Relaxed crystal structures

InSbTe3 (P21/m), relaxed in r2SCAN+rVV10:
{"group": "P2_1/m", "cell": {"a": 7.332, "b": 4.271, "c": 10.517, "beta": 102.26}, "sites": [["In", "2e", 0.6431, 0.25, 0.1863], ["Sb", "2e", 0.8482, 0.25, 0.8046], ["Te", "2e", 0.2603, 0.25, -0.0042], ["Te", "2e", 0.0296, 0.25, 0.3515], ["Te", "2e", 0.4674, 0.25, 0.6544]]}

Ba2GeSb4S10 (P42/mbc), relaxed in r2SCAN+rVV10:
{"group": "P4_2/mbc", "cell": {"a": 11.393, "c": 13.569}, "sites": [["Ba", "8g", 0.2334, 0.7334, 0.25], ["Ge", "4b", 0, 0, 0.25], ["Sb", "8h", 0.039, 0.845, 0], ["Sb", "8h", 0.1309, 0.4126, 0], ["S", "8h", 0.2306, 0.7437, 0], ["S", "16i", 0.0192, 0.1531, 0.3492], ["S", "16i", 0.021, 0.3185, 0.1335]]}

Sb2TeSe2 (R3m), relaxed in r2SCAN+rVV10:
{"group": "R3m", "cell": {"a": 4.116, "c": 29.679}, "sites": [["Sb", "3a", 0, 0, 0], ["Sb", "3a", 0, 0, 0.2097], ["Te", "3a", 0, 0, 0.3928], ["Se", "3a", 0, 0, 0.6041], ["Se", "3a", 0, 0, 0.8258]]}
